Relaxed structures from a DFT study of a Si vacancy near the interface of SiO2 on the polar faces of 4H-SiC

They can include metastable forms and reference structures, such as a clean host or a free molecule. Learned potentials proposed many of the starting structures, and made any amorphous part.

A periodic cell (C91H8O63Si119, charge +1, net moment 1 μB), relaxed in r2SCAN:
281
Lattice="11.0972 0 0 -0.4268 11.089 0 -0.8096 0.6209 25.9901" pbc="T T T"
C 4.04 4.647 0.51
C 4.909 1.645 0.645
C 3.142 7.642 0.644
C 7.936 1.057 0.739
C 0.949 5.319 0.747
C 6.142 6.88 0.718
C 8.252 9.047 0.72
C 10.824 0.125 0.785
C 1.86 2.386 0.779
C 9.991 3.062 0.801
C 7.014 3.906 0.774
C 9.166 6.086 0.823
C 5.279 9.83 0.789
C 2.291 10.572 0.77
C 0.148 8.315 0.85
Si 3.604 2.908 1.232
Si 2.734 5.866 1.176
Si 6.569 2.194 1.336
Si 5.719 5.144 1.294
Si 4.854 8.098 1.336
Si 7.009 10.341 1.261
Si 1.434 0.663 1.401
Si 0.584 3.591 1.389
Si 8.717 4.336 1.386
Si 7.841 7.339 1.368
Si 1.868 8.836 1.365
Si 9.943 9.529 1.411
Si 4.007 11.057 1.359
Si 9.605 1.375 1.499
Si -0.25 6.604 1.461
C 2.736 5.851 3.133
C 6.568 2.172 3.225
C 3.598 2.903 3.166
C 5.718 5.128 3.199
C 4.859 8.087 3.223
C 6.991 10.335 3.2
C 4.004 11.047 3.239
C 1.436 0.659 3.295
C 0.598 3.62 3.271
C 8.718 4.381 3.26
C -0.243 6.6 3.321
C 7.878 7.347 3.264
C 1.87 8.822 3.263
C 9.944 9.569 3.326
C 9.567 1.414 3.352
Si 6.127 0.458 3.843
Si 5.286 3.405 3.837
Si 2.325 4.132 3.821
Si 4.437 6.352 3.823
Si 6.575 8.583 3.83
Si 3.155 1.182 3.86
Si 0.191 1.905 3.918
Si 8.262 2.669 3.874
Si 10.428 4.862 3.896
Si 7.429 5.619 3.856
Si 1.489 7.077 3.865
Si 3.583 9.319 3.869
Si 0.562 10.016 3.947
Si 8.655 10.799 3.916
Si 9.585 7.855 3.956
C 6.143 0.452 5.733
C 5.295 3.397 5.74
C 2.332 4.115 5.733
C 7.467 5.641 5.747
C 4.464 6.356 5.727
C 6.622 8.605 5.726
C 3.14 1.147 5.761
C 0.163 1.865 5.79
C 8.261 2.655 5.753
C 10.437 4.857 5.772
C 1.51 7.058 5.757
C 3.6 9.309 5.761
C 9.687 7.963 5.875
C 0.473 9.922 5.879
Si 1.429 0.615 6.425
Si 9.538 1.458 6.367
Si 6.556 2.164 6.379
Si 3.593 2.882 6.389
Si 0.63 3.627 6.384
Si 8.728 4.387 6.377
Si 5.74 5.132 6.363
Si 2.774 5.834 6.388
Si -0.188 6.582 6.394
Si 7.918 7.385 6.383
Si 4.889 8.079 6.373
Si 1.908 8.771 6.412
Si 6.976 10.327 6.353
Si 4.014 11.025 6.394
C 10.319 9.242 6.56
C 10.077 9.474 8.093
C 9.574 1.349 8.213
C 8.739 4.345 8.243
C 5.74 5.108 8.241
C 7.879 7.322 8.237
C 7.061 10.288 8.228
C 1.493 0.656 8.291
C 6.585 2.125 8.253
C 3.619 2.875 8.282
C 0.653 3.609 8.251
C 2.776 5.828 8.28
C -0.188 6.555 8.256
C 4.909 8.059 8.257
C 1.936 8.777 8.287
C 4.05 11.015 8.28
Si 10.051 3.094 8.834
Si 7 3.854 8.841
Si 9.183 6.101 8.831
Si 8.35 9.034 8.836
Si -0.645 11.214 8.844
Si 7.877 0.915 8.906
Si 4.889 1.646 8.943
Si 1.92 2.386 8.926
Si 4.048 4.597 8.922
Si 1.073 5.326 8.919
Si 6.182 6.825 8.89
Si 3.212 7.55 8.924
Si 0.232 8.27 8.896
Si 5.328 9.775 8.901
Si 2.349 10.505 8.919
C 10.062 3.07 10.692
C 6.997 3.837 10.685
C 9.179 6.103 10.671
C 8.331 9.04 10.744
C -0.657 11.24 10.748
C 7.889 0.912 10.805
C 1.92 2.393 10.824
C 4.054 4.596 10.823
C 1.068 5.324 10.821
C 6.184 6.82 10.779
C 3.214 7.553 10.822
C 0.212 8.279 10.781
C 5.336 9.774 10.803
C 2.347 10.508 10.798
C 4.893 1.639 10.863
Si 8.746 4.338 11.099
Si 1.483 0.655 11.395
Si 9.602 1.4 11.434
Si 5.786 5.082 11.395
Si -0.24 6.544 11.401
Si 7.903 7.292 11.374
Si 1.915 8.784 11.421
Si 10.034 9.524 11.386
Si 7.047 10.266 11.422
Si 6.619 2.153 11.451
Si 3.614 2.888 11.505
Si 0.618 3.603 11.457
Si 2.781 5.829 11.463
Si 4.922 8.049 11.463
Si 4.042 10.985 11.476
C 8.76 4.322 12.821
C 1.486 0.66 13.25
C 5.832 5.068 13.27
C -0.269 6.52 13.299
C 7.919 7.263 13.271
C 1.893 8.782 13.292
C 10.032 9.544 13.252
C 7.04 10.265 13.31
C 9.601 1.434 13.41
C 6.636 2.163 13.379
C 0.579 3.609 13.405
C 2.799 5.845 13.364
C 4.936 8.044 13.402
C 4.037 10.964 13.393
C 3.597 2.906 13.461
Si 7.654 5.426 13.794
Si 9.612 7.803 13.846
Si 8.373 2.863 13.878
Si 10.212 4.778 13.855
Si 4.571 6.287 13.929
Si 1.436 7.059 13.903
Si 0.631 10.03 13.883
Si 8.746 10.762 13.921
Si 6.186 0.413 13.962
Si 3.175 1.13 13.956
Si 0.239 1.856 13.987
Si 5.364 3.399 13.966
Si 2.259 4.18 14.05
Si 6.68 8.515 13.959
Si 3.571 9.201 14.037
C 8.736 4.393 15.146
H 1.27 7.137 15.349
O 9.551 7.941 15.475
O 0.678 10.199 15.527
O 6.072 0.422 15.577
O 2.966 1.007 15.585
O 0.439 1.645 15.646
O 5.528 3.613 15.595
O 4.808 6.152 15.555
O 7.004 8.557 15.589
O 8.749 10.512 15.553
O 1.995 4.466 15.662
O 3.338 8.926 15.651
Si 8.5 9.003 16.131
Si 1.54 0.531 16.221
H 8.713 4.435 16.232
Si 5.197 4.9 16.526
Si 6.224 0.739 17.145
H 10.404 1.745 17.114
Si 2.405 5.117 17.104
O 2.452 6.733 17.093
Si 3.084 8.232 17.117
O 7.45 1.776 17.312
O 3.887 4.548 17.404
O 4.885 1.445 17.742
O 6.285 5.273 17.654
O 8.768 8.956 17.698
O 4.544 8.17 17.793
O 1.233 11.496 17.821
O 6.082 10.395 17.861
O 10.011 1.511 17.966
O 2.086 9.093 18.06
O 1.508 4.567 18.332
Si 8.603 2.149 18.386
O 8.731 3.771 18.504
Si 5.587 9.057 18.638
O 8.963 6.477 18.691
Si 8.402 7.982 18.934
Si 1.483 10.317 18.938
O 6.79 8.056 19.036
Si 4.565 2.206 19.145
O 3.003 2.597 19.295
Si 5.893 5.03 19.252
O 5.503 3.472 19.406
Si 8.712 5.072 19.474
Si 1.887 3.695 19.663
H 4.838 5.922 19.723
O 0.068 10.024 19.651
O 8.146 1.463 19.782
O 4.871 9.543 19.99
O 7.239 5.226 20.131
O 0.534 2.986 20.208
O 2.517 10.656 20.16
O 4.982 1.152 20.29
O 9.057 8.584 20.27
O 9.808 4.861 20.637
Si 4.068 10.754 20.668
Si 10.089 9.699 20.812
O 2.427 4.658 20.885
Si 8.66 1.17 21.28
Si -0.516 3.597 21.296
O 9.239 10.986 21.307
O 9.521 2.473 21.74
O 1.042 6.711 21.762
O -0.237 9.043 22.081
O 7.345 0.937 22.224
Si 1.639 5.256 22.176
O 4.516 10.664 22.228
O 0.4 4.225 22.503
Si 0.184 7.653 22.76
Si 5.61 11.529 23.068
O 9.955 6.812 23.212
O 2.516 5.523 23.516
O 5.197 1.573 23.833
O 8.809 4.487 24.127
O 1.122 7.93 24.062
O 4.103 3.715 24.234
O 9.752 2.051 24.34
O 5.066 6.007 24.328
O 3.917 8.198 24.296
O 6.662 8.261 24.299
O 6.144 10.672 24.325
O 2.594 1.602 24.378
O 2.37 10.133 24.352
O 8.692 10.388 24.354
O -0.024 11.248 24.351
Si 9.576 5.903 24.482
Si 3.662 5.191 24.608
Si 4.055 2.215 24.745
Si 5.304 7.529 24.834
Si 2.417 8.576 24.778
Si 7.297 9.687 24.847
Si 1.477 11.335 24.912
Si 9.611 11.641 24.901
Si 8.779 3.141 25.055
O 7.427 2.156 25.335
O -0.115 5.678 25.309
O 8.548 6.806 25.369
H 0.963 3.001 25.674
H 6.236 4.521 25.669
H -0.703 8.905 25.744
H 4.444 10.461 25.686

A periodic cell (C91H8O63Si119), relaxed in r2SCAN:
281
Lattice="11.0972 0 0 -0.4268 11.089 0 -0.8096 0.6209 25.9901" pbc="T T T"
C 4.02 4.636 0.512
C 4.889 1.635 0.643
C 3.112 7.625 0.642
C 7.91 1.037 0.73
C 6.121 6.867 0.712
C 8.231 9.028 0.703
C 5.234 9.809 0.738
C 10.799 0.11 0.786
C 1.839 2.374 0.784
C 9.967 3.035 0.821
C 6.997 3.895 0.775
C 0.925 5.301 0.758
C 9.145 6.069 0.827
C 0.123 8.3 0.847
C 2.263 10.56 0.764
Si 3.584 2.896 1.238
Si 2.71 5.851 1.184
Si 6.961 10.319 1.22
Si 6.553 2.181 1.339
Si 5.704 5.133 1.298
Si 4.826 8.086 1.326
Si 3.982 11.041 1.348
Si 1.407 0.651 1.406
Si 0.56 3.572 1.407
Si 8.699 4.318 1.4
Si 7.823 7.327 1.366
Si 1.84 8.825 1.367
Si 9.917 9.515 1.419
Si 9.572 1.341 1.531
Si -0.272 6.593 1.47
C 2.715 5.84 3.135
C 6.922 10.305 3.107
C 6.555 2.164 3.221
C 3.584 2.897 3.167
C 5.704 5.119 3.199
C 4.827 8.071 3.208
C 3.976 11.039 3.225
C 1.413 0.652 3.297
C 0.575 3.6 3.285
C 8.705 4.362 3.272
C -0.264 6.593 3.329
C 7.86 7.335 3.256
C 1.844 8.818 3.263
C 9.915 9.56 3.315
C 9.53 1.358 3.389
Si 6.109 0.442 3.818
Si 5.279 3.394 3.839
Si 2.307 4.121 3.828
Si 4.419 6.342 3.822
Si 6.544 8.572 3.809
Si 3.138 1.174 3.858
Si 0.156 1.879 3.941
Si 8.257 2.639 3.897
Si 10.414 4.854 3.906
Si 7.421 5.611 3.861
Si 1.47 7.073 3.867
Si 3.564 9.312 3.863
Si 9.566 7.865 3.961
Si 0.527 10.017 3.952
Si 8.531 10.714 3.964
C 6.165 0.446 5.707
C 5.308 3.397 5.74
C 2.338 4.122 5.738
C 4.462 6.355 5.725
C 6.605 8.592 5.706
C 3.158 1.148 5.759
C 0.187 1.88 5.811
C 8.284 2.643 5.774
C 10.441 4.873 5.782
C 7.477 5.643 5.751
C 1.508 7.069 5.759
C 3.603 9.312 5.753
C 9.676 8.02 5.881
C 0.481 9.939 5.888
Si 7.122 10.351 6.2
Si 1.45 0.627 6.425
Si 9.583 1.442 6.44
Si 6.577 2.149 6.368
Si 3.605 2.885 6.385
Si 0.637 3.632 6.391
Si 8.737 4.379 6.384
Si 5.747 5.134 6.359
Si 2.777 5.84 6.385
Si -0.192 6.612 6.397
Si 7.91 7.404 6.373
Si 4.899 8.084 6.359
Si 1.914 8.784 6.411
Si 4.047 11.026 6.377
C 10.323 9.301 6.58
C 10.105 9.492 8.106
C 5.753 5.116 8.24
C 7.891 7.338 8.234
C 4.923 8.068 8.249
C 7.098 10.301 8.169
C 1.512 0.667 8.298
C 9.611 1.391 8.279
C 6.603 2.129 8.25
C 3.635 2.884 8.282
C 0.669 3.627 8.263
C 8.754 4.357 8.255
C 2.789 5.841 8.282
C -0.179 6.573 8.26
C 1.951 8.788 8.289
C 4.071 11.023 8.27
Si 7.016 3.86 8.836
Si 9.191 6.117 8.828
Si 8.363 9.062 8.821
Si 7.903 0.915 8.893
Si 4.909 1.653 8.932
Si 1.935 2.398 8.926
Si 10.071 3.111 8.856
Si 4.062 4.607 8.916
Si 1.085 5.343 8.917
Si 6.196 6.838 8.88
Si 3.231 7.565 8.916
Si 0.247 8.287 8.896
Si 5.374 9.792 8.859
Si 2.372 10.517 8.912
Si -0.628 11.234 8.867
C 10.082 3.097 10.714
C 7.013 3.849 10.686
C 9.193 6.119 10.673
C 8.347 9.057 10.741
C 7.906 0.922 10.804
C 1.935 2.407 10.83
C 4.068 4.608 10.823
C 1.084 5.34 10.824
C 6.199 6.831 10.776
C 3.23 7.566 10.82
C 0.229 8.292 10.787
C 5.359 9.788 10.785
C 2.365 10.521 10.798
C -0.636 11.255 10.767
C 4.909 1.651 10.86
Si 8.76 4.355 11.103
Si 1.503 0.668 11.398
Si 9.618 1.417 11.432
Si 6.635 2.162 11.444
Si 5.802 5.095 11.389
Si -0.226 6.559 11.399
Si 7.918 7.309 11.367
Si 4.94 8.066 11.449
Si 1.932 8.797 11.417
Si 10.049 9.538 11.386
Si 7.063 10.279 11.413
Si 3.63 2.899 11.499
Si 0.634 3.62 11.461
Si 2.797 5.843 11.458
Si 4.063 10.995 11.463
C 8.768 4.34 12.827
C 1.503 0.673 13.257
C 5.844 5.082 13.27
C -0.256 6.533 13.301
C 7.931 7.278 13.269
C 1.908 8.794 13.291
C 10.045 9.556 13.256
C 7.053 10.277 13.309
C 9.614 1.448 13.417
C 6.649 2.175 13.379
C 0.593 3.624 13.413
C 2.812 5.857 13.364
C 4.949 8.057 13.397
C 4.052 10.976 13.389
C 3.611 2.918 13.463
Si 7.665 5.442 13.796
Si 9.624 7.816 13.845
Si 8.385 2.877 13.878
Si 10.224 4.792 13.856
Si 4.583 6.301 13.923
Si 1.449 7.072 13.899
Si 0.645 10.042 13.881
Si 8.758 10.776 13.921
Si 6.199 0.424 13.956
Si 3.191 1.141 13.956
Si 0.253 1.87 13.989
Si 5.377 3.411 13.962
Si 2.275 4.193 14.047
Si 6.692 8.529 13.953
Si 3.586 9.214 14.03
C 8.747 4.408 15.151
H 1.286 7.149 15.345
O 9.561 7.949 15.477
O 0.692 10.207 15.53
O 6.081 0.429 15.574
O 2.981 1.016 15.588
O 5.536 3.624 15.596
O 4.816 6.166 15.555
O 7.011 8.568 15.588
O 3.351 8.938 15.65
O 8.758 10.522 15.555
O 0.451 1.654 15.652
O 2.013 4.476 15.664
Si 8.508 9.012 16.127
Si 1.552 0.54 16.219
H 8.726 4.448 16.237
Si 5.206 4.913 16.521
Si 6.228 0.746 17.138
H 10.405 1.735 17.108
Si 2.416 5.127 17.102
O 2.459 6.743 17.097
Si 3.09 8.243 17.11
O 7.453 1.783 17.312
O 3.899 4.564 17.409
O 4.888 1.453 17.738
O 6.293 5.282 17.654
O 8.771 8.96 17.695
O 4.547 8.178 17.793
O 1.236 11.502 17.822
O 6.085 10.404 17.861
O 10.014 1.512 17.964
O 2.09 9.1 18.057
O 1.516 4.577 18.33
Si 8.606 2.149 18.386
O 8.734 3.771 18.509
Si 5.59 9.065 18.636
O 8.963 6.478 18.689
Si 8.403 7.984 18.928
Si 1.484 10.322 18.936
O 6.792 8.062 19.033
Si 4.566 2.212 19.14
Si 5.895 5.036 19.249
O 3.005 2.605 19.29
O 5.505 3.478 19.405
Si 8.713 5.074 19.476
Si 1.888 3.703 19.66
H 4.841 5.927 19.722
O 0.072 10.023 19.655
O 8.146 1.461 19.779
O 4.874 9.551 19.988
O 7.24 5.23 20.131
O 0.533 2.991 20.197
O 2.518 10.661 20.158
O 4.982 1.157 20.284
O 9.057 8.583 20.264
O 9.808 4.861 20.637
Si 4.068 10.761 20.668
Si 10.088 9.695 20.814
O 2.424 4.661 20.885
Si 8.655 1.167 21.28
Si -0.516 3.594 21.293
O 9.235 10.982 21.301
O 9.522 2.469 21.731
O 1.02 6.7 21.757
O -0.251 9.028 22.082
O 7.337 0.939 22.218
Si 1.632 5.253 22.179
O 4.511 10.67 22.225
O 0.401 4.212 22.5
Si 0.161 7.634 22.764
Si 5.605 11.533 23.073
O 9.933 6.791 23.212
O 2.503 5.526 23.515
O 5.187 1.576 23.83
O 8.796 4.469 24.137
O 1.098 7.904 24.062
O 4.065 3.703 24.225
O 9.729 2.038 24.34
O 5.047 5.993 24.324
O 3.888 8.178 24.292
O 6.633 8.251 24.281
O 2.33 10.109 24.339
O 8.677 10.375 24.342
O 6.138 10.665 24.315
O -0.048 11.246 24.344
O 2.585 1.576 24.37
Si 9.555 5.888 24.493
Si 3.644 5.18 24.617
Si 4.037 2.205 24.749
Si 5.282 7.517 24.833
Si 2.389 8.557 24.782
Si 7.284 9.668 24.842
Si 1.451 11.319 24.912
Si 9.588 11.629 24.907
Si 8.763 3.124 25.074
O 7.406 2.151 25.333
O -0.137 5.668 25.316
O 8.521 6.79 25.37
H 4.355 10.427 25.638
H 0.939 2.994 25.679
H 6.228 4.515 25.671
H -0.725 8.885 25.741

A periodic cell (C91H8O63Si119, charge -1, net moment 3 μB), relaxed in r2SCAN:
281
Lattice="11.0972 0 0 -0.4268 11.089 0 -0.8096 0.6209 25.9901" pbc="T T T"
C 4.081 4.643 0.504
C 4.955 1.64 0.644
C 3.194 7.629 0.621
C 6.187 6.868 0.708
C 8.306 9.034 0.719
C 10.876 0.116 0.776
C 7.984 1.04 0.756
C 1.905 2.392 0.754
C 10.032 3.047 0.809
C 7.055 3.893 0.783
C 0.988 5.311 0.753
C 9.203 6.07 0.836
C 0.206 8.293 0.816
C 5.335 9.82 0.792
C 2.343 10.567 0.755
Si 3.644 2.905 1.234
Si 2.772 5.863 1.18
Si 5.76 5.135 1.3
Si 4.9 8.088 1.336
Si 7.064 10.321 1.302
Si 1.487 0.666 1.391
Si 6.617 2.177 1.355
Si 0.626 3.582 1.4
Si 8.757 4.319 1.409
Si 7.882 7.33 1.379
Si 1.919 8.828 1.352
Si 10.023 9.508 1.413
Si 4.059 11.046 1.362
Si 9.655 1.354 1.526
Si -0.211 6.601 1.468
C 2.762 5.85 3.128
C 6.615 2.152 3.239
C 3.642 2.911 3.156
C 5.748 5.119 3.197
C 4.902 8.071 3.213
C 1.943 8.81 3.221
C 7.071 10.308 3.224
C 4.063 11.042 3.233
C 1.504 0.686 3.253
C 0.629 3.617 3.273
C 8.751 4.354 3.277
C -0.219 6.598 3.325
C 7.906 7.331 3.265
C 10.053 9.535 3.289
C 9.621 1.365 3.366
Si 3.21 1.188 3.848
Si 5.328 3.392 3.843
Si 2.353 4.131 3.824
Si 4.459 6.346 3.824
Si 6.195 0.427 3.866
Si 0.237 1.892 3.937
Si 8.32 2.621 3.902
Si 10.457 4.861 3.907
Si 7.458 5.6 3.864
Si 1.513 7.093 3.865
Si 6.604 8.568 3.852
Si 3.629 9.31 3.856
Si 9.605 7.865 3.953
Si 0.681 10.043 3.994
Si 8.782 10.709 3.961
C 3.211 1.178 5.741
C 5.323 3.383 5.744
C 2.345 4.128 5.733
C 4.45 6.342 5.727
C 6.575 8.554 5.748
C 3.623 9.314 5.741
C 6.19 0.414 5.755
C 0.21 1.902 5.801
C 8.319 2.592 5.779
C 10.434 4.898 5.78
C 7.452 5.592 5.753
C 1.493 7.092 5.751
C 9.57 7.991 5.876
C 8.812 10.595 5.88
Si 1.859 8.902 6.331
Si 1.498 0.581 6.351
Si 9.618 1.334 6.397
Si 6.594 2.132 6.376
Si 3.608 2.887 6.377
Si 0.637 3.638 6.379
Si 8.738 4.349 6.374
Si 5.728 5.113 6.358
Si 2.75 5.859 6.378
Si -0.221 6.653 6.383
Si 7.852 7.336 6.38
Si 4.862 8.068 6.368
Si 7.012 10.256 6.409
Si 4.039 11.025 6.376
C 9.605 9.415 6.554
C 9.937 9.514 8.091
C 5.711 5.107 8.245
C 7.833 7.321 8.25
C 1.462 0.666 8.278
C 9.564 1.388 8.26
C 6.57 2.124 8.26
C 3.6 2.882 8.28
C 0.632 3.632 8.257
C 8.72 4.351 8.252
C 2.745 5.841 8.277
C -0.228 6.581 8.25
C 4.864 8.062 8.266
C 1.885 8.801 8.264
C 6.987 10.275 8.294
C 4.019 11.02 8.279
Si 10.031 3.102 8.845
Si 6.979 3.855 8.835
Si 9.146 6.111 8.823
Si 0.164 8.319 8.829
Si -0.682 11.238 8.835
Si 7.86 0.912 8.909
Si 4.866 1.648 8.929
Si 1.889 2.39 8.903
Si 4.015 4.605 8.91
Si 1.04 5.349 8.903
Si 6.137 6.827 8.889
Si 3.156 7.572 8.898
Si 8.265 9.037 8.886
Si 5.282 9.782 8.918
Si 2.305 10.52 8.891
C 10.037 3.091 10.709
C 6.968 3.846 10.689
C 9.142 6.115 10.674
C 0.16 8.309 10.748
C 7.86 0.919 10.822
C 1.89 2.409 10.823
C 4.02 4.607 10.823
C 1.034 5.345 10.817
C 6.144 6.826 10.789
C 3.172 7.565 10.818
C 8.277 9.042 10.789
C 5.289 9.78 10.826
C 2.313 10.524 10.792
C -0.689 11.251 10.756
C 4.864 1.648 10.865
Si 8.717 4.35 11.1
Si 1.451 0.668 11.384
Si 9.575 1.414 11.428
Si 6.588 2.16 11.446
Si 0.59 3.621 11.449
Si 5.752 5.089 11.389
Si 2.747 5.844 11.449
Si -0.276 6.569 11.376
Si 7.862 7.296 11.383
Si 1.872 8.801 11.393
Si 9.992 9.54 11.382
Si 7.001 10.275 11.434
Si 3.581 2.898 11.492
Si 4.878 8.057 11.46
Si 4.002 10.995 11.471
C 8.722 4.337 12.826
C 1.454 0.673 13.253
C 5.797 5.077 13.275
C -0.302 6.538 13.288
C 7.882 7.269 13.286
C 1.855 8.794 13.281
C 9.997 9.557 13.258
C 7.002 10.276 13.328
C 9.57 1.447 13.421
C 6.603 2.173 13.385
C 0.549 3.625 13.411
C 2.765 5.856 13.363
C 4.9 8.052 13.41
C 4.001 10.978 13.4
C 3.566 2.918 13.463
Si 10.18 4.794 13.847
Si 7.619 5.435 13.8
Si 9.579 7.814 13.843
Si 8.342 2.874 13.877
Si 4.535 6.296 13.924
Si 1.402 7.073 13.89
Si 0.598 10.043 13.876
Si 8.712 10.775 13.924
Si 6.151 0.425 13.962
Si 3.142 1.144 13.953
Si 0.208 1.87 13.984
Si 5.33 3.408 13.963
Si 2.231 4.192 14.042
Si 6.643 8.525 13.964
Si 3.534 9.213 14.023
C 8.706 4.405 15.15
H 1.241 7.147 15.338
O 9.524 7.948 15.478
O 0.654 10.207 15.529
O 6.047 0.434 15.584
O 2.939 1.024 15.589
O 5.494 3.618 15.6
O 4.773 6.161 15.559
O 6.973 8.565 15.602
O 3.305 8.941 15.648
O 8.72 10.522 15.562
O 0.411 1.654 15.652
O 1.984 4.474 15.667
Si 8.474 9.01 16.128
Si 1.515 0.54 16.216
H 8.689 4.447 16.236
Si 5.173 4.91 16.521
Si 6.207 0.751 17.143
H 10.379 1.742 17.074
Si 2.389 5.129 17.1
O 2.432 6.746 17.1
Si 3.069 8.243 17.106
O 7.431 1.79 17.325
O 3.871 4.568 17.419
O 4.867 1.456 17.743
O 6.267 5.279 17.651
O 8.747 8.961 17.698
O 4.534 8.181 17.779
O 1.214 11.5 17.82
O 10.003 1.532 17.942
O 6.067 10.411 17.87
O 2.086 9.102 18.069
O 1.493 4.582 18.333
Si 8.597 2.155 18.384
O 8.719 3.778 18.521
Si 5.568 9.067 18.633
O 8.945 6.486 18.703
Si 8.385 7.993 18.936
Si 1.476 10.327 18.938
O 6.771 8.068 19.041
Si 4.547 2.214 19.144
Si 5.875 5.039 19.246
O 2.984 2.599 19.286
O 5.481 3.483 19.411
Si 8.697 5.08 19.487
O 0.063 10.016 19.648
Si 1.876 3.706 19.659
H 4.826 5.935 19.72
O 8.163 1.455 19.779
O 4.842 9.548 19.98
O 7.218 5.233 20.132
O 0.519 3.003 20.2
O 2.504 10.674 20.165
O 4.97 1.161 20.286
O 9.04 8.598 20.27
O 9.792 4.872 20.651
Si 4.058 10.765 20.675
Si 10.092 9.693 20.819
O 2.433 4.654 20.88
Si 8.671 1.169 21.282
Si -0.519 3.61 21.304
O 9.259 10.992 21.308
O 9.521 2.48 21.734
O 1.054 6.7 21.757
O -0.231 9.022 22.072
O 7.352 0.93 22.206
Si 1.659 5.253 22.184
O 4.528 10.671 22.223
O 0.414 4.224 22.499
Si 0.205 7.642 22.77
Si 5.631 11.522 23.077
O 9.978 6.801 23.221
O 2.548 5.514 23.508
O 5.234 1.577 23.83
O 1.171 7.928 24.039
O 8.857 4.463 24.124
O 4.128 3.709 24.221
O 9.788 2.039 24.331
O 5.098 6.001 24.311
O 3.965 8.196 24.27
O 6.702 8.257 24.287
O 2.407 10.124 24.331
O 8.726 10.389 24.342
O 6.179 10.654 24.308
O 0.018 11.244 24.337
O 2.641 1.59 24.363
Si 9.602 5.887 24.499
Si 3.698 5.185 24.616
Si 4.092 2.214 24.757
Si 5.347 7.522 24.833
Si 2.468 8.57 24.772
Si 7.338 9.68 24.858
Si 1.52 11.326 24.911
Si 9.655 11.632 24.908
Si 8.822 3.122 25.073
O 7.471 2.135 25.342
O -0.081 5.694 25.308
O 8.55 6.766 25.373
H 1.008 3.036 25.65
H 6.281 4.502 25.679
H -0.638 8.865 25.712
H 4.51 10.454 25.69
